Relaxed structures: Pnma NaMgF3(010) on P31c Si3N4(10-10)

3 cells of NaMgF3(010) on 2 of Si3N4(10-10), with [100] along [0001]; the film is strained by +3.1% and −2.0% in the plane and −0.2% along its normal. The learned potential PET-MAD placed the film on the substrate, for up to three pairs of terminations. DFT then relaxed up to 6 Å on each side of the interface, with the rest of the substrate held and the rest of the film rigid, and the same atoms of each slab alone.

The interface (F90Mg30N96Na30Si72), relaxed in r2SCAN+rVV10:
318
Lattice="5.6136 0 0 0 15.4883 0 0 0 53.76" pbc="T T F"
N 0.843 6.242 7.23
N 0.843 13.987 7.23
N 1.518 1.291 7.413
N 1.518 9.035 7.413
N 2.784 3.973 7.811
N 2.784 11.717 7.811
Si 0.678 0.008 7.921
Si 0.678 7.752 7.921
Si 1.839 5.329 8.113
Si 1.839 13.073 8.113
Si 1.753 2.566 8.422
Si 1.753 10.31 8.422
Si 4.159 3.574 9.08
Si 4.159 11.318 9.08
N 0.137 2.799 9.317
N 0.137 10.543 9.317
N 5.445 0 9.463
N 5.445 7.744 9.463
N 3.015 2.407 9.62
N 3.015 10.151 9.62
N 1.544 5.553 9.786
N 1.544 13.297 9.786
N 4.273 5.07 9.985
N 4.273 12.814 9.985
Si 5.596 6.179 10.24
Si 5.596 13.924 10.24
Si 5.58 1.431 10.508
Si 5.58 9.175 10.508
Si 2.796 5.232 10.903
Si 2.796 12.976 10.903
Si 2.785 2.238 11.27
Si 2.785 9.982 11.27
N 1.443 1.181 11.482
N 1.443 8.926 11.482
N 4.348 1.651 11.769
N 4.348 9.395 11.769
N 2.494 3.848 11.874
N 0.181 6.541 11.928
N 2.494 11.592 11.874
N 0.181 14.285 11.928
N 2.994 6.516 12.022
N 2.994 14.26 12.022
Si 1.587 7.454 12.384
Si 1.587 15.198 12.384
Si 4.447 6.429 12.97
Si 4.447 14.173 12.97
Si 4.447 1.629 13.513
Si 2.806 4.094 13.541
Si 4.447 9.373 13.513
Si 2.806 11.838 13.541
N 4.337 4.9 13.786
N 4.337 12.644 13.786
N 1.644 0 14.091
N 4.45 0 14.091
N 0.218 2.452 14.112
N 3.025 2.452 14.07
N 1.644 7.744 14.091
N 4.45 7.744 14.091
N 0.218 10.196 14.112
N 3.025 10.196 14.07
N 1.53 4.9 14.396
N 1.53 12.644 14.396
Si 5.612 4.094 14.641
Si 5.612 11.838 14.641
Si 1.64 1.629 14.669
Si 1.64 9.373 14.669
Si 1.64 6.429 15.212
Si 1.64 14.173 15.212
Si 4.447 7.431 15.79
Si 4.447 15.175 15.79
N 0.218 6.5 16.204
N 3.025 6.536 16.225
N 0.218 14.244 16.204
N 3.025 14.281 16.225
N 5.298 3.872 16.327
N 5.298 11.616 16.327
N 1.53 1.687 16.402
N 1.53 9.431 16.402
N 4.337 1.158 16.707
N 4.337 8.902 16.707
Si 5.612 2.301 16.978
Si 5.612 10.045 16.978
Si 5.612 5.221 17.361
Si 5.612 12.966 17.361
Si 2.806 1.349 17.527
Si 2.806 9.093 17.527
Si 2.806 6.173 17.911
Si 2.806 13.917 17.911
N 1.53 5.03 18.182
N 1.53 12.774 18.182
N 4.337 5.559 18.487
N 4.337 13.303 18.487
N 2.491 0 18.562
N 2.491 7.744 18.562
N 3.025 2.628 18.685
N 0.218 2.664 18.664
N 0.218 10.409 18.664
N 3.025 10.372 18.685
Si 1.64 3.558 19.098
Si 1.64 11.303 19.098
Si 4.447 2.557 19.676
Si 4.447 10.301 19.676
Si 2.806 0.222 20.248
Si 4.447 5.501 20.22
Si 2.806 7.966 20.248
Si 4.447 13.245 20.22
N 4.337 1.028 20.492
N 4.337 8.772 20.492
N 1.644 3.872 20.798
N 4.45 3.872 20.798
N 0.218 6.324 20.819
N 3.025 6.324 20.777
N 1.644 11.616 20.798
N 4.45 11.616 20.798
N 0.218 14.068 20.819
N 3.025 14.068 20.777
N 1.53 1.028 21.103
N 1.53 8.772 21.103
Si 5.612 0.222 21.347
Si 5.612 7.966 21.347
Si 1.64 5.501 21.376
Si 1.64 13.245 21.376
Si 1.665 2.561 21.896
Si 1.604 10.303 21.931
Si 4.482 3.57 22.491
Si 4.407 11.312 22.504
N 0.238 2.615 22.856
N 3.036 2.677 22.921
N 0.186 10.388 22.945
N 2.99 10.422 22.933
N 5.29 15.468 23.01
N 1.502 5.478 23.117
N 5.346 7.757 23.076
N 1.54 13.335 23.094
N 4.397 5.003 23.428
N 4.265 12.82 23.373
Si 5.592 13.874 23.609
Si 0.029 6.198 23.792
Si 0.016 1.349 23.97
Si 2.822 5.107 24.189
Si 5.59 9.111 24.157
Si 2.789 13.132 24.282
Si 2.813 2.274 24.6
Si 2.775 10.143 24.617
N 1.489 1.172 24.876
N 1.533 8.996 24.971
N 4.375 1.659 25.082
N 3.065 6.482 25.102
N 2.595 3.796 25.331
N 4.291 9.55 25.254
N 2.512 11.747 25.273
N 0.203 14.05 25.274
N 0.248 6.715 25.541
N 2.962 14.458 25.527
Si 1.882 7.489 25.78
Si 1.371 15.204 25.805
Si 4.274 6.412 26.371
Si 4.538 14.217 26.433
Si 4.669 1.488 26.738
Si 3.146 11.776 26.848
Si 3.162 3.905 26.998
Si 3.933 9.257 26.965
N 0.016 0.129 27.111
N 3.242 7.7 27.15
N 4.334 5.038 27.283
N 4.17 12.913 27.395
N 3.583 2.332 27.585
N 2.869 10.358 27.606
F 5.382 9.2 27.701
F 1.743 4.175 27.808
F 2.733 14.572 29.176
Mg 0.471 5.042 29.259
Mg 3.246 7.444 29.375
F 1.659 8.508 29.426
Mg 1.159 10.349 29.379
F 0.082 13.741 29.425
F 5.314 3.363 29.478
Mg 3.93 12.971 29.49
Mg 3.756 2.248 29.643
F 2.196 5.909 29.634
F 4.985 6.583 29.627
Mg 0.986 15.372 29.605
F 5.056 11.195 29.744
F 1.992 1.537 29.919
F 2.318 11.822 29.864
F 4.922 0.815 30.076
F 3.727 8.196 31.219
Na 0.51 7.714 31.318
Na 0.696 12.72 31.344
Na 0.561 2.48 31.438
F 3.673 3.028 31.42
F 0.866 4.708 31.366
F 1.105 9.959 31.389
Na 3.486 10.48 31.403
F 3.964 13.284 31.432
Na 3.204 5.17 31.546
F 1.197 14.928 31.503
Na 3.403 15.423 31.525
F 1.97 6.737 32.85
F 4.826 1.014 32.936
F 4.751 6.184 32.877
F 1.983 1.571 32.982
F 4.84 11.308 32.974
F 2.049 11.9 32.96
Mg 3.648 7.747 33.247
Mg 3.65 2.556 33.321
Mg 0.804 5.176 33.274
Mg 0.903 10.333 33.298
Mg 3.723 12.888 33.331
Mg 0.889 15.469 33.331
F 5.346 8.733 33.581
F 5.289 3.612 33.685
F 2.496 4.165 33.65
F 2.547 9.296 33.678
F 5.358 13.921 33.73
F 2.59 14.473 33.709
F 0.691 0.499 35.2
F 3.489 2.068 35.201
Na 1.216 2.671 35.2
Na 4.016 5.057 35.2
F 0.691 5.661 35.2
F 3.489 7.231 35.201
Na 1.216 7.834 35.2
Na 4.016 10.22 35.2
F 0.691 10.824 35.2
F 3.489 12.394 35.201
Na 1.216 12.997 35.2
Na 4.016 15.383 35.2
F 5.34 3.585 36.698
F 2.535 4.137 36.705
F 5.34 8.748 36.698
F 2.535 9.3 36.705
F 5.34 13.911 36.698
F 2.535 14.463 36.705
Mg 3.675 2.569 37.085
Mg 0.868 5.152 37.085
Mg 3.675 7.732 37.085
Mg 0.868 10.315 37.085
Mg 3.675 12.895 37.085
Mg 0.868 15.477 37.085
F 4.815 1.003 37.465
F 2.01 1.556 37.471
F 4.815 6.166 37.465
F 2.01 6.718 37.471
F 4.815 11.329 37.465
F 2.01 11.881 37.471
Na 3.338 0.082 38.969
Na 0.522 2.47 38.971
F 3.863 3.071 38.969
F 1.045 4.644 38.97
Na 3.338 5.245 38.969
Na 0.522 7.632 38.971
F 3.863 8.234 38.969
F 1.045 9.807 38.97
Na 3.338 10.407 38.969
Na 0.522 12.795 38.971
F 3.863 13.396 38.969
F 1.045 14.97 38.97
F 4.815 1.002 40.474
F 2.011 1.556 40.469
F 4.815 6.165 40.474
F 2.011 6.719 40.469
F 4.815 11.328 40.474
F 2.011 11.882 40.469
Mg 3.677 2.571 40.855
Mg 0.87 5.153 40.855
Mg 3.677 7.733 40.855
Mg 0.87 10.316 40.855
Mg 3.677 12.896 40.855
Mg 0.87 15.479 40.855
F 5.341 3.586 41.241
F 2.536 4.138 41.235
F 5.341 8.749 41.241
F 2.536 9.301 41.235
F 5.341 13.911 41.241
F 2.536 14.464 41.235
Na 1.225 2.677 42.734
Na 4.03 5.05 42.729
Na 1.225 7.839 42.734
Na 4.03 10.213 42.729
Na 1.225 13.002 42.734
Na 4.03 15.376 42.729
F 0.689 0.493 42.752
F 3.495 2.072 42.753
F 0.689 5.656 42.752
F 3.495 7.234 42.753
F 0.689 10.819 42.752
F 3.495 12.397 42.753
F 5.358 3.569 44.263
F 2.551 4.159 44.261
F 5.358 8.732 44.263
F 2.551 9.322 44.261
F 5.358 13.895 44.263
F 2.551 14.485 44.261
Mg 0.863 0.002 44.653
Mg 3.67 2.564 44.654
Mg 0.863 5.165 44.653
Mg 3.67 7.726 44.654
Mg 0.863 10.327 44.653
Mg 3.67 12.889 44.654
F 4.796 0.98 45.017
F 1.989 1.584 45.019
F 4.796 6.143 45.017
F 1.989 6.747 45.019
F 4.796 11.306 45.017
F 1.989 11.91 45.019
Na 0.472 2.609 46.368
Na 3.281 5.121 46.367
Na 0.472 7.772 46.368
Na 3.281 10.283 46.367
Na 0.472 12.935 46.368
Na 3.281 15.446 46.367
F 3.872 2.989 46.543
F 1.068 4.74 46.542
F 3.872 8.152 46.543
F 1.068 9.902 46.542
F 3.872 13.315 46.543
F 1.068 15.065 46.542
